Relaxed structures: Fm-3m Li2Se(110) on Imma Zn2SnO4(001) [spinel (100)]

3 cells of Li2Se(110) on 2 of Zn2SnO4(001), with [001] along [100]; the film is strained by +0.5% and −1.2% in the plane and +0.2% along its normal. The learned potential PET-MAD placed the film on the substrate, for up to three pairs of terminations. DFT then relaxed up to 6 Å on each side of the interface, with the rest of the substrate held and the rest of the film rigid, and the same atoms of each slab alone.

The interface (54 Li, 96 O, 27 Se, 24 Sn and 48 Zn atoms), relaxed in r2SCAN+rVV10:
249
Lattice="5.9844 0 0 0 12.4719 0 0 0 57.6" pbc="T T F"
Zn 2.978 4.676 7.133
Zn 2.978 10.912 7.133
O 5.98 0.123 7.382
O 5.983 2.992 7.383
O 5.98 6.359 7.382
O 5.983 9.228 7.383
Zn 1.309 1.557 7.524
Zn 4.669 1.558 7.518
Zn 1.309 7.793 7.524
Zn 4.669 7.794 7.518
O 2.989 0.202 7.572
O 2.989 2.913 7.57
O 2.989 6.438 7.572
O 2.989 9.149 7.57
Zn 5.981 4.676 8.248
Zn 5.981 10.912 8.248
O 1.63 4.675 9.608
O 4.353 4.677 9.611
O 1.63 10.911 9.608
O 4.353 10.913 9.611
Sn 2.992 0.018 9.682
O 1.607 1.558 9.684
O 4.376 1.558 9.684
Sn 2.992 3.098 9.681
Sn 2.992 6.254 9.682
O 1.607 7.794 9.684
O 4.376 7.794 9.684
Sn 2.992 9.334 9.681
Zn 0.001 1.558 10.882
Zn 0.001 7.794 10.882
O 2.992 3.232 11.714
O 2.992 6.123 11.714
O 2.992 9.468 11.714
O 2.992 12.359 11.714
Zn 1.496 4.677 11.808
Zn 4.488 4.677 11.808
Zn 1.496 10.913 11.808
Zn 4.488 10.913 11.808
O 0 3.224 11.935
O 0 6.13 11.935
O 0 9.46 11.935
O 0 12.366 11.935
Zn 2.992 1.559 12.751
Zn 2.992 7.795 12.751
Sn 0 0 13.973
O 1.399 1.559 13.979
O 4.585 1.559 13.979
Sn 0 3.118 13.973
O 1.399 4.677 13.968
O 4.585 4.677 13.968
Sn 0 6.236 13.973
O 1.399 7.795 13.979
O 4.585 7.795 13.979
Sn 0 9.354 13.973
O 1.399 10.913 13.968
O 4.585 10.913 13.968
Zn 2.992 4.677 15.195
Zn 2.992 10.913 15.195
O 0 0.106 16.011
O 0 3.013 16.011
O 0 6.341 16.011
O 0 9.248 16.011
Zn 1.496 1.559 16.138
Zn 4.488 1.559 16.138
Zn 1.496 7.795 16.138
Zn 4.488 7.795 16.138
O 2.992 0.106 16.265
O 2.992 3.013 16.265
O 2.992 6.341 16.265
O 2.992 9.248 16.265
Zn 0 4.677 17.081
Zn 0 10.913 17.081
Sn 2.992 0 18.303
O 1.593 1.559 18.297
O 4.391 1.559 18.297
Sn 2.992 3.118 18.303
O 1.593 4.677 18.309
O 4.391 4.677 18.309
Sn 2.992 6.236 18.303
O 1.593 7.795 18.297
O 4.391 7.795 18.297
Sn 2.992 9.354 18.303
O 1.593 10.913 18.309
O 4.391 10.913 18.309
Zn 0 1.559 19.525
Zn 0 7.795 19.525
O 2.992 3.224 20.341
O 2.992 6.13 20.341
O 2.992 9.46 20.341
O 2.992 12.366 20.341
Zn 1.496 4.677 20.468
Zn 4.488 4.677 20.468
Zn 1.496 10.913 20.468
Zn 4.488 10.913 20.468
O 0 3.224 20.595
O 0 6.13 20.595
O 0 9.46 20.595
O 0 12.366 20.595
Zn 2.992 1.559 21.411
Zn 2.992 7.795 21.411
Sn 0 0 22.633
O 1.399 1.559 22.639
O 4.585 1.559 22.639
Sn 0 3.118 22.633
O 1.399 4.677 22.627
O 4.585 4.677 22.627
Sn 0 6.236 22.633
O 1.399 7.795 22.639
O 4.585 7.795 22.639
Sn 0 9.354 22.633
O 1.399 10.913 22.627
O 4.585 10.913 22.627
Zn 2.992 4.677 23.855
Zn 2.992 10.913 23.855
O 0 0.106 24.671
O 0 3.013 24.671
O 0 6.341 24.671
O 0 9.248 24.671
Zn 1.496 1.559 24.798
Zn 4.488 1.559 24.798
Zn 1.496 7.795 24.798
Zn 4.488 7.795 24.798
O 2.992 0.106 24.925
O 2.992 3.013 24.925
O 2.992 6.341 24.925
O 2.992 9.248 24.925
Zn 0 4.677 25.741
Zn 0 10.913 25.741
Sn 2.987 6.215 26.947
O 1.607 7.788 26.935
O 4.369 7.788 26.945
Sn 2.984 9.37 26.942
O 1.594 10.943 26.947
Sn 2.986 0.017 26.965
O 1.583 1.564 26.96
O 4.397 1.563 26.972
Sn 2.99 3.106 26.972
O 1.592 4.648 26.958
O 4.392 4.65 26.97
O 4.384 10.942 26.952
Zn 5.982 7.77 28.135
Zn 0.004 1.568 28.225
O 2.978 9.525 28.947
O 2.982 3.196 29.029
O 2.977 6.061 28.962
O 2.98 12.401 29.015
Zn 1.478 4.638 29.124
Zn 4.514 4.639 29.116
O 0.02 9.503 29.082
Zn 1.485 10.956 29.113
Zn 4.51 10.956 29.076
O 0.033 6.075 29.162
O 0.02 12.419 29.34
O 0.04 3.172 29.382
Zn 2.929 7.798 29.863
Zn 2.945 1.555 30.166
O 4.549 7.802 30.931
O 1.386 7.807 31.055
Sn 5.945 9.27 31.095
O 4.615 4.744 31.204
Sn 5.944 6.322 31.198
O 4.603 10.82 31.171
O 1.32 10.806 31.334
Sn 5.941 3.137 31.427
Sn 5.94 12.427 31.383
O 4.529 1.535 31.451
O 1.31 4.784 31.499
O 1.361 1.538 31.555
Li 3.045 5.105 31.988
Li 3.016 10.494 31.989
Li 4.173 1.472 33.491
Li 1.279 1.481 33.692
Se 5.743 7.616 33.671
Se 5.706 11.99 33.942
Se 5.674 3.394 33.987
Li 0.997 5.457 33.958
Li 0.827 9.796 34.133
Li 4.078 7.63 35.608
Se 2.708 1.431 35.78
Se 2.614 5.554 35.816
Se 2.61 9.744 35.798
Li 4.088 11.784 35.834
Li 4.081 3.543 35.874
Li 1.201 7.616 35.87
Li 1.229 3.45 35.971
Li 1.244 11.892 35.954
Li 1.131 1.42 37.947
Li 4.143 1.417 37.92
Se 5.616 3.499 37.942
Li 1.12 5.589 37.925
Li 4.098 5.605 37.906
Se 5.596 7.656 37.881
Li 1.123 9.717 37.914
Li 4.092 9.705 37.897
Se 5.616 11.808 37.924
Se 2.623 1.418 40.029
Li 1.123 3.497 40.029
Li 4.121 3.496 40.029
Se 2.623 5.575 40.029
Li 1.123 7.654 40.029
Li 4.121 7.654 40.029
Se 2.623 9.732 40.029
Li 1.123 11.811 40.029
Li 4.121 11.811 40.029
Li 1.129 1.418 42.138
Li 4.115 1.418 42.138
Se 5.615 3.497 42.138
Li 1.129 5.575 42.138
Li 4.115 5.575 42.138
Se 5.615 7.654 42.138
Li 1.129 9.732 42.138
Li 4.115 9.733 42.138
Se 5.615 11.811 42.138
Se 2.623 1.418 44.247
Li 1.123 3.497 44.247
Li 4.121 3.496 44.247
Se 2.623 5.575 44.247
Li 1.123 7.654 44.247
Li 4.121 7.654 44.247
Se 2.623 9.732 44.247
Li 1.123 11.811 44.247
Li 4.121 11.811 44.247
Li 1.127 1.419 46.344
Li 4.117 1.417 46.344
Se 5.613 3.496 46.325
Li 1.127 5.577 46.344
Li 4.117 5.574 46.344
Se 5.613 7.653 46.325
Li 1.127 9.734 46.344
Li 4.117 9.732 46.344
Se 5.613 11.811 46.325
Li 1.087 3.496 48.442
Li 4.137 3.495 48.437
Li 1.087 7.654 48.442
Li 4.137 7.652 48.437
Li 1.087 11.811 48.442
Li 4.137 11.81 48.437
Se 2.619 1.417 48.484
Se 2.619 5.574 48.484
Se 2.619 9.732 48.484
Li 0.958 1.417 50.428
Li 4.273 1.418 50.43
Li 0.958 5.574 50.428
Li 4.273 5.576 50.43
Li 0.958 9.731 50.428
Li 4.273 9.733 50.43
Se 5.607 3.494 50.525
Se 5.607 7.651 50.525
Se 5.607 11.808 50.525

The strained slab of Fm-3m Li2Se(110) alone (54 Li and 27 Se atoms), relaxed in r2SCAN+rVV10:
81
Lattice="5.9844 0 0 0 12.4719 0 0 0 30.24" pbc="T T F"
Se 2.26 0.729 6.735
Se 2.259 4.886 6.735
Se 2.26 9.043 6.736
Li 0.922 2.809 6.84
Li 3.596 2.809 6.838
Li 0.92 6.968 6.833
Li 3.597 6.965 6.846
Li 0.923 11.124 6.839
Li 3.596 11.123 6.836
Li 0.79 0.727 8.819
Li 3.733 0.729 8.817
Se 5.254 2.808 8.778
Li 0.792 4.888 8.818
Li 3.734 4.885 8.816
Se 5.255 6.965 8.777
Li 0.792 9.042 8.817
Li 3.732 9.046 8.816
Se 5.254 11.122 8.778
Se 2.265 0.729 10.933
Li 0.765 2.809 10.916
Li 3.762 2.807 10.916
Se 2.265 4.886 10.932
Li 0.765 6.966 10.916
Li 3.762 6.964 10.916
Se 2.265 9.044 10.933
Li 0.765 11.124 10.916
Li 3.762 11.122 10.917
Li 0.773 0.729 13.01
Li 3.759 0.729 13.01
Se 5.259 2.808 13.009
Li 0.773 4.886 13.01
Li 3.759 4.887 13.01
Se 5.259 6.965 13.009
Li 0.773 9.044 13.01
Li 3.759 9.044 13.01
Se 5.259 11.123 13.009
Se 2.267 0.729 15.118
Li 0.767 2.808 15.118
Li 3.765 2.808 15.118
Se 2.267 4.886 15.118
Li 0.767 6.965 15.118
Li 3.765 6.965 15.118
Se 2.267 9.044 15.118
Li 0.767 11.123 15.118
Li 3.765 11.122 15.118
Li 0.773 0.729 17.227
Li 3.759 0.729 17.227
Se 5.259 2.808 17.227
Li 0.773 4.886 17.227
Li 3.759 4.887 17.227
Se 5.259 6.965 17.227
Li 0.773 9.044 17.227
Li 3.759 9.044 17.227
Se 5.259 11.123 17.227
Se 2.265 0.729 19.306
Li 0.769 2.807 19.324
Li 3.763 2.809 19.325
Se 2.265 4.886 19.306
Li 0.769 6.964 19.324
Li 3.763 6.967 19.325
Se 2.265 9.043 19.306
Li 0.769 11.122 19.324
Li 3.763 11.124 19.325
Li 0.789 0.728 21.418
Li 3.724 0.729 21.422
Li 0.789 4.885 21.418
Li 3.724 4.886 21.422
Li 0.789 9.043 21.418
Li 3.724 9.044 21.422
Se 5.255 2.807 21.465
Se 5.255 6.964 21.465
Se 5.255 11.122 21.465
Li 0.925 2.808 23.41
Li 3.594 2.807 23.408
Li 0.925 6.966 23.41
Li 3.594 6.964 23.408
Li 0.925 11.123 23.41
Li 3.594 11.121 23.408
Se 2.259 0.726 23.505
Se 2.259 4.884 23.505
Se 2.259 9.041 23.505

The interface (54 Li, 96 O, 27 Se, 24 Sn and 48 Zn atoms), relaxed in r2SCAN+rVV10:
249
Lattice="5.9844 0 0 0 12.4719 0 0 0 57.6" pbc="T T F"
O 1.316 1.557 7.239
O 4.663 1.557 7.237
O 1.336 4.676 7.176
O 4.644 4.676 7.173
O 1.316 7.793 7.239
O 4.663 7.793 7.237
O 1.336 10.912 7.176
O 4.644 10.912 7.173
Sn 5.982 3.121 7.385
Sn 5.983 6.23 7.385
Sn 5.982 9.357 7.385
Sn 5.983 12.466 7.385
Zn 2.992 4.674 8.353
Zn 2.992 10.91 8.353
O 5.979 0.104 9.391
Zn 1.52 1.557 9.384
Zn 4.455 1.558 9.38
O 5.981 3.012 9.392
O 5.979 6.34 9.391
Zn 1.52 7.793 9.384
Zn 4.455 7.794 9.38
O 5.981 9.248 9.392
O 2.989 0.082 9.506
O 2.988 3.032 9.507
O 2.989 6.318 9.506
O 2.988 9.268 9.507
Zn -0.001 4.676 10.418
Zn -0.001 10.912 10.418
Sn 2.992 -0.001 11.557
O 1.601 1.558 11.552
O 4.383 1.558 11.553
Sn 2.993 3.117 11.557
O 1.602 4.675 11.598
O 4.38 4.677 11.597
Sn 2.992 6.235 11.557
O 1.601 7.794 11.552
O 4.383 7.794 11.553
Sn 2.993 9.353 11.557
O 1.602 10.911 11.598
O 4.38 10.912 11.597
Zn 0 1.559 12.781
Zn 0 7.795 12.781
O 2.992 3.224 13.597
O 2.992 6.13 13.597
O 2.992 9.46 13.597
O 2.992 12.366 13.597
Zn 1.496 4.677 13.724
Zn 4.488 4.677 13.724
Zn 1.496 10.913 13.724
Zn 4.488 10.913 13.724
O 0 3.224 13.851
O 0 6.13 13.851
O 0 9.46 13.851
O 0 12.366 13.851
Zn 2.992 1.559 14.667
Zn 2.992 7.795 14.667
Sn 0 0 15.889
O 1.399 1.559 15.895
O 4.585 1.559 15.895
Sn 0 3.118 15.889
O 1.399 4.677 15.883
O 4.585 4.677 15.883
Sn 0 6.236 15.889
O 1.399 7.795 15.895
O 4.585 7.795 15.895
Sn 0 9.354 15.889
O 1.399 10.913 15.883
O 4.585 10.913 15.883
Zn 2.992 4.677 17.111
Zn 2.992 10.913 17.111
O 0 0.106 17.927
O 0 3.013 17.927
O 0 6.341 17.927
O 0 9.248 17.927
Zn 1.496 1.559 18.054
Zn 4.488 1.559 18.054
Zn 1.496 7.795 18.054
Zn 4.488 7.795 18.054
O 2.992 0.106 18.181
O 2.992 3.013 18.181
O 2.992 6.341 18.181
O 2.992 9.248 18.181
Zn 0 4.677 18.997
Zn 0 10.913 18.997
Sn 2.992 0 20.219
O 1.593 1.559 20.213
O 4.391 1.559 20.213
Sn 2.992 3.118 20.219
O 1.593 4.677 20.224
O 4.391 4.677 20.224
Sn 2.992 6.236 20.219
O 1.593 7.795 20.213
O 4.391 7.795 20.213
Sn 2.992 9.354 20.219
O 1.593 10.913 20.224
O 4.391 10.913 20.224
Zn 0 1.559 21.441
Zn 0 7.795 21.441
O 2.992 3.224 22.257
O 2.992 6.13 22.257
O 2.992 9.46 22.257
O 2.992 12.366 22.257
Zn 1.496 4.677 22.384
Zn 4.488 4.677 22.384
Zn 1.496 10.913 22.384
Zn 4.488 10.913 22.384
O 0 3.224 22.511
O 0 6.13 22.511
O 0 9.46 22.511
O 0 12.366 22.511
Zn 2.992 1.559 23.327
Zn 2.992 7.795 23.327
Sn 0 0 24.549
Sn 0 3.118 24.549
O 1.399 4.677 24.543
O 4.585 4.677 24.543
Sn 0 6.236 24.549
Sn 0 9.354 24.549
O 1.399 10.913 24.543
O 4.585 10.913 24.543
O 1.399 1.559 24.554
O 4.585 1.559 24.554
O 1.399 7.795 24.554
O 4.585 7.795 24.554
Zn 2.992 4.677 25.77
Zn 2.992 10.913 25.77
O 5.968 0.141 26.575
O 5.956 3.032 26.593
O 0.013 6.318 26.588
O 0.018 9.228 26.574
Zn 1.462 1.585 26.74
Zn 4.458 1.62 26.724
Zn 1.504 7.769 26.706
Zn 4.516 7.76 26.699
O 2.99 0.147 26.782
O 3.012 6.319 26.849
O 3.016 9.215 26.759
O 2.946 3.048 26.921
Zn 0.027 10.925 27.578
Zn 5.971 4.674 27.686
O 4.434 7.769 28.841
Sn 3.054 9.352 28.765
O 1.617 10.884 28.767
O 4.415 10.948 28.754
Sn 2.965 12.463 28.794
O 1.534 1.506 28.916
O 4.307 1.604 28.945
Sn 3.007 6.221 28.877
O 1.648 7.793 28.871
Sn 2.852 3.118 28.982
O 4.377 4.623 28.988
O 1.555 4.737 28.96
Zn 0.038 7.892 30.152
Zn 5.57 1.671 30.436
O 3.061 9.506 30.762
Zn 4.671 10.941 30.848
O 3.057 12.194 30.82
O 3.216 6.163 30.933
Zn 1.449 10.796 30.903
O 2.536 3.065 31.003
Zn 4.919 4.917 30.964
O 5.976 9.576 31.108
O 0.185 0.025 31.34
O 0.236 6.303 31.348
Zn 1.661 4.878 31.411
Zn 1.979 1.201 31.522
O 5.43 3.18 31.694
Zn 2.941 7.881 31.732
Li 3.699 3.013 32.581
Li 0.465 6.828 33.194
Li 0.202 12.139 33.212
Li 0.406 3.002 33.391
Se 2.235 8.901 33.742
Se 2.186 4.81 33.819
Se 2.273 0.956 33.871
Li 3.257 11.156 33.953
Li 3.263 6.843 34.388
Se 5.224 11.178 35.608
Li 0.692 9.025 35.698
Li 0.764 0.813 35.846
Li 3.806 0.874 35.813
Se 5.299 2.81 35.822
Li 3.758 4.681 35.802
Li 0.733 4.853 35.825
Se 5.241 6.926 35.761
Li 3.821 9.051 35.799
Se 2.25 9.06 37.839
Li 0.748 11.135 37.833
Li 3.761 11.149 37.836
Se 2.27 0.726 37.902
Li 0.778 2.822 37.89
Li 3.786 2.812 37.898
Se 2.269 4.896 37.904
Li 0.757 6.965 37.867
Li 3.758 6.952 37.868
Li 0.771 0.736 39.986
Li 3.758 0.737 39.986
Se 5.257 2.815 39.986
Li 0.771 4.894 39.986
Li 3.758 4.894 39.986
Se 5.257 6.972 39.986
Li 0.771 9.051 39.986
Li 3.758 9.051 39.986
Se 5.257 11.13 39.986
Se 2.265 0.736 42.095
Li 0.766 2.815 42.095
Li 3.764 2.815 42.095
Se 2.265 4.894 42.095
Li 0.766 6.973 42.095
Li 3.764 6.972 42.095
Se 2.265 9.051 42.095
Li 0.766 11.13 42.095
Li 3.764 11.129 42.095
Li 0.771 0.736 44.204
Li 3.758 0.737 44.204
Se 5.257 2.815 44.203
Li 0.771 4.894 44.204
Li 3.758 4.894 44.204
Se 5.257 6.972 44.203
Li 0.771 9.051 44.204
Li 3.758 9.051 44.204
Se 5.257 11.13 44.203
Se 2.263 0.736 46.282
Li 0.767 2.814 46.3
Li 3.761 2.817 46.301
Se 2.263 4.893 46.282
Li 0.767 6.971 46.3
Li 3.761 6.974 46.301
Se 2.263 9.05 46.282
Li 0.767 11.129 46.3
Li 3.761 11.131 46.301
Li 0.787 0.735 48.394
Li 3.722 0.736 48.399
Se 5.253 2.814 48.441
Li 0.787 4.892 48.394
Li 3.722 4.893 48.399
Se 5.253 6.971 48.441
Li 0.787 9.05 48.394
Li 3.722 9.051 48.399
Se 5.253 11.129 48.441
Li 0.923 2.815 50.386
Li 3.592 2.814 50.385
Li 0.923 6.973 50.386
Li 3.592 6.971 50.385
Li 0.923 11.13 50.386
Li 3.592 11.128 50.385
Se 2.258 0.734 50.481
Se 2.258 4.891 50.481
Se 2.258 9.048 50.481
